Relaxed surfaces of Hf2Pd (I4/mcm)

Miller indices refer to the conventional cell with roughly a = 6.6 Å, c = 5.3 Å. A slab's termination, or an adsorbate's site, needn't be the most stable one. Unless it was free, the lattice is the bulk crystal's, which may come from another functional.

A (211) slab (20 Hf and 10 Pd atoms), relaxed in r2SCAN:
30
Lattice="5.3884 0 0 1.3831 8.3991 0 0 0 26.6495" pbc="T T F"
Pd 2.101 7.363 7.435
Hf 4.84 3.718 8.015
Hf 1.949 1.422 8.261
Hf 4.692 6.989 8.329
Pd 4.625 1.052 8.506
Hf 1.959 4.947 8.736
Pd 3.343 2.912 10.058
Hf 2.049 7.58 10.24
Hf 4.758 5.38 10.672
Hf 0.638 2.451 10.782
Hf 3.268 0.289 11.084
Pd 2.08 4.865 11.44
Pd 6.12 6.783 12.692
Hf 3.459 2.905 12.903
Hf 0.657 0.768 13.225
Hf 3.444 6.296 13.424
Hf 6.031 4.159 13.746
Pd 3.37 0.282 13.958
Pd 2.021 2.199 15.209
Hf 6.222 6.775 15.566
Hf 3.463 4.614 15.867
Hf 4.732 1.684 15.978
Hf 3.436 7.883 16.41
Pd 0.759 4.152 16.591
Hf 2.142 2.117 17.914
Pd 4.865 6.012 18.143
Hf 4.798 0.075 18.321
Hf 2.153 5.642 18.388
Hf 4.65 3.346 18.634
Pd 3.383 8.1 19.215

A (101) slab (16 Hf and 8 Pd atoms), relaxed in r2SCAN:
24
Lattice="5.3884 0 0 1.3351 5.2204 0 0 0 30.3422" pbc="T T F"
Hf 4.664 4.939 7.663
Pd 0.679 0.473 7.781
Hf 2.043 2.86 8.392
Hf 4.585 2.197 9.594
Pd 5.997 4.642 9.91
Hf 1.959 0.215 10.305
Hf 2.011 2.854 11.656
Pd 4.709 3.649 12.044
Hf 4.801 0.837 12.419
Hf 1.978 0.202 13.739
Pd 3.393 2.621 14.132
Hf 6.091 3.398 14.502
Hf 4.734 0.823 15.84
Pd 2.044 1.6 16.211
Hf 3.459 4.019 16.603
Hf 6.024 3.384 17.923
Pd 0.728 0.572 18.298
Hf 3.425 1.367 18.686
Hf 3.478 4.006 20.037
Pd 6.163 4.799 20.432
Hf 0.852 2.024 20.748
Hf 3.394 1.361 21.95
Pd 4.758 3.748 22.561
Hf 2.108 4.502 22.68

A (110) slab (12 Hf and 6 Pd atoms), relaxed in r2SCAN with the first 6 atoms held:
18
Lattice="5.3644 0 0 2.6822 4.6734 0 0 0 27.5412" pbc="T T F"
Hf 5.364 0.858 12.173
Hf 5.364 3.816 12.173
Hf 2.682 2.337 13.653
Pd 1.341 0 14.51
Pd 4.023 0 14.51
Hf 5.364 2.337 15.368
Hf 2.682 0.928 7.686
Hf 2.682 3.745 7.686
Hf 5.364 2.337 8.765
Pd 1.341 0 9.865
Pd 4.023 0 9.865
Hf 2.682 2.337 10.677
Hf 2.682 0.845 16.896
Hf 2.682 3.829 16.896
Hf 5.364 2.337 18.256
Pd 1.341 0 19.306
Pd 4.023 0 19.306
Hf 2.682 2.337 19.68

A (332) slab (32 Hf and 16 Pd atoms), relaxed in r2SCAN:
48
Lattice="9.3053 0 0 0 9.3469 0 0 0 24.5658" pbc="T T F"
Pd 8.185 4.725 7.46
Pd 8.185 9.296 7.46
Hf 6.474 7.01 7.691
Hf 3.335 5.623 7.827
Hf 0.346 7.01 7.825
Hf 3.335 8.397 7.827
Pd 5.692 0.115 8.677
Pd 5.692 4.559 8.677
Hf 7.354 2.337 8.931
Hf 0.992 0.785 9.021
Hf 4.126 2.337 8.986
Hf 0.992 3.889 9.021
Hf 7.98 5.531 10.153
Hf 1.817 7.01 10.24
Hf 7.98 8.489 10.153
Pd 3.46 0.052 10.292
Pd 3.46 4.622 10.292
Hf 5.022 7.01 10.26
Hf 8.824 2.337 11.431
Pd 1.142 0 11.642
Hf 5.812 0.851 11.582
Hf 5.812 3.822 11.582
Pd 1.142 4.674 11.642
Hf 2.746 2.337 11.784
Hf 6.559 7.01 12.782
Pd 8.163 0 12.923
Pd 8.163 4.673 12.923
Hf 3.493 5.524 12.984
Hf 3.493 8.496 12.984
Hf 0.481 7.01 13.135
Hf 4.283 2.337 14.306
Hf 7.488 2.337 14.326
Pd 5.845 4.725 14.274
Pd 5.845 9.295 14.274
Hf 1.325 0.858 14.413
Hf 1.325 3.815 14.413
Hf 8.313 5.458 15.545
Hf 8.313 8.562 15.545
Hf 1.951 7.01 15.635
Hf 5.18 7.01 15.58
Pd 3.614 4.788 15.889
Pd 3.614 9.232 15.889
Hf 5.971 0.95 16.739
Hf 8.959 2.337 16.741
Hf 5.971 3.724 16.739
Hf 2.831 2.337 16.874
Pd 1.121 0.051 17.106
Pd 1.121 4.622 17.106

A (312) slab (28 Hf and 14 Pd atoms), relaxed in r2SCAN:
42
Lattice="5.3884 0 0 0.048 13.189 0 0 0 26.1018" pbc="T T F"
Hf 3.37 3.019 7.761
Hf 0.822 5.227 7.911
Pd 3.46 8.987 8.016
Pd 0.679 2.464 8.09
Hf 3.336 6.345 8.799
Hf 0.657 8.44 8.803
Hf 2.014 0.391 9.315
Hf 4.666 11.268 9.261
Pd 1.955 10.812 9.455
Pd 4.684 4.115 9.79
Hf 4.54 1.376 10.331
Hf 1.993 3.51 10.391
Hf 0.718 6.419 10.795
Hf 3.413 8.678 10.801
Pd 0.672 12.358 11.334
Pd 3.419 5.813 11.46
Hf 0.609 9.621 11.882
Hf 3.351 11.751 11.956
Hf 1.978 1.4 12.452
Hf 4.793 3.587 12.55
Pd 2.069 7.483 13.039
Pd 4.703 0.753 13.063
Hf 1.979 4.648 13.552
Hf 4.793 6.836 13.65
Hf 3.468 9.674 14.146
Hf 0.822 11.804 14.22
Pd 3.353 2.422 14.641
Pd 0.759 9.066 14.768
Hf 0.665 1.817 15.307
Hf 3.406 12.747 15.301
Hf 4.779 4.726 15.71
Hf 2.232 6.86 15.771
Pd 2.088 4.121 16.312
Pd 4.864 10.613 16.646
Hf 4.757 7.845 16.787
Hf 2.154 10.157 16.84
Hf 3.436 1.891 17.303
Hf 0.774 12.984 17.299
Pd 0.704 5.771 18.012
Pd 3.36 12.438 18.086
Hf 0.562 3.009 18.191
Hf 3.401 5.216 18.34

A (001) slab (20 Hf and 10 Pd atoms), relaxed in r2SCAN with the first 12 atoms held:
30
Lattice="6.6093 0 0 0 6.6093 0 0 0 27.0698" pbc="T T F"
Pd 0 0 11.523
Pd 3.305 3.305 11.523
Hf 4.351 1.046 12.864
Hf 1.046 2.259 12.864
Hf 5.563 4.351 12.864
Hf 2.259 5.563 12.864
Pd 0 0 14.205
Pd 3.305 3.305 14.205
Hf 2.259 1.046 15.547
Hf 5.563 2.259 15.547
Hf 1.046 4.351 15.547
Hf 4.351 5.563 15.547
Hf 4.322 1.017 7.747
Hf 1.017 2.288 7.747
Hf 5.592 4.322 7.747
Hf 2.288 5.592 7.747
Pd 0 0 8.774
Pd 3.305 3.305 8.774
Hf 2.27 1.035 10.178
Hf 5.574 2.27 10.178
Hf 1.035 4.34 10.178
Hf 4.34 5.574 10.178
Pd 0 0 16.872
Pd 3.305 3.305 16.872
Hf 4.406 1.101 18.152
Hf 1.101 2.203 18.152
Hf 5.508 4.406 18.152
Hf 2.203 5.508 18.152
Pd 0 0 19.534
Pd 3.305 3.305 19.534

A (310) slab (20 Hf and 10 Pd atoms), relaxed in r2SCAN:
30
Lattice="5.3644 0 0 2.6822 10.4501 0 0 0 24.1272" pbc="T T F"
Hf 2.682 9.583 7.701
Pd 1.298 4.03 7.824
Pd 4.066 4.03 7.824
Hf 2.682 6.443 7.786
Hf 5.364 8.321 8.393
Hf 2.682 1.752 8.459
Hf 5.364 5.762 9.646
Hf 5.364 2.482 9.8
Pd 4.02 10.394 9.859
Pd 6.709 10.394 9.859
Hf 2.682 7.823 10.236
Hf 2.682 4.394 10.323
Hf 2.682 1.828 11.74
Hf 5.364 8.767 11.739
Pd 4.028 6.27 12.064
Pd 6.701 6.27 12.064
Hf 5.364 0.262 12.387
Hf 5.364 3.773 12.388
Hf 2.682 8.146 13.804
Hf 2.682 4.717 13.891
Pd 1.345 2.146 14.268
Pd 4.02 2.146 14.268
Hf 5.364 10.059 14.327
Hf 5.364 6.778 14.482
Hf 5.364 0.338 15.668
Hf 5.364 4.22 15.734
Hf 2.682 6.097 16.342
Pd 4.066 8.51 16.303
Pd 6.663 8.51 16.303
Hf 2.682 2.957 16.427

A (321) slab (24 Hf and 12 Pd atoms), relaxed in r2SCAN:
36
Lattice="5.3884 0 0 -1.2871 12.5352 0 0 0 24.6833" pbc="T T F"
Pd 3.664 4.878 7.554
Hf 2.153 2.627 7.769
Hf 0.907 11.959 8.04
Pd 2.176 7.18 8.252
Hf 4.731 0.73 8.51
Hf 3.387 9.763 8.665
Pd 0.668 9.374 9.013
Hf -0.603 6.877 9.154
Hf 4.902 3.548 9.515
Hf 2.19 4.906 9.899
Pd -0.582 11.511 10.209
Hf 2.151 1.528 10.362
Hf 2.072 7.826 10.995
Hf 2.091 11.183 10.993
Pd 4.84 1.127 11.214
Hf -0.742 9.132 11.652
Hf 4.72 5.722 11.806
Pd 3.447 3.253 12.028
Pd 1.989 5.381 12.655
Hf 0.717 2.912 12.878
Hf -0.497 12.037 13.032
Pd 0.597 7.507 13.469
Hf 3.364 0.808 13.689
Hf 2.058 9.987 13.691
Hf 3.285 7.106 14.321
Pd -0.657 9.658 14.474
Hf 3.246 3.729 14.784
Hf 0.534 5.086 15.168
Hf 0.651 1.757 15.529
Pd 3.481 11.796 15.67
Hf 0.763 11.406 16.018
Hf 0.706 7.904 16.173
Pd 3.26 1.454 16.432
Hf 3.242 9.211 16.643
Hf 3.284 6.008 16.914
Pd 1.772 3.756 17.129

A (112) slab (20 Hf and 10 Pd atoms), relaxed in r2SCAN:
30
Lattice="5.3884 0 0 0 9.3469 0 0 0 25.7777" pbc="T T F"
Hf 1.992 2.337 7.844
Pd 0.651 0.034 8.097
Pd 0.651 4.639 8.097
Hf 3.319 5.467 8.378
Hf 3.319 8.553 8.378
Hf 4.583 2.337 9.162
Hf 0.73 7.01 9.653
Hf 1.959 0.849 10.558
Hf 1.959 3.824 10.558
Pd 4.704 4.731 10.56
Pd 4.704 9.29 10.56
Hf 3.226 7.01 11.226
Hf 4.794 2.337 12.187
Pd 3.386 4.688 12.889
Hf 0.692 5.538 12.889
Hf 0.692 8.482 12.889
Pd 3.386 9.333 12.889
Hf 1.978 2.337 13.59
Hf 3.546 7.01 14.552
Hf 4.813 0.849 15.22
Hf 4.813 3.824 15.22
Pd 2.068 4.731 15.218
Pd 2.068 9.29 15.218
Hf 0.653 7.01 16.124
Hf 2.189 2.337 16.615
Hf 3.453 5.467 17.4
Hf 3.453 8.553 17.4
Pd 0.732 0.034 17.68
Pd 0.732 4.639 17.68
Hf 4.78 2.337 17.934
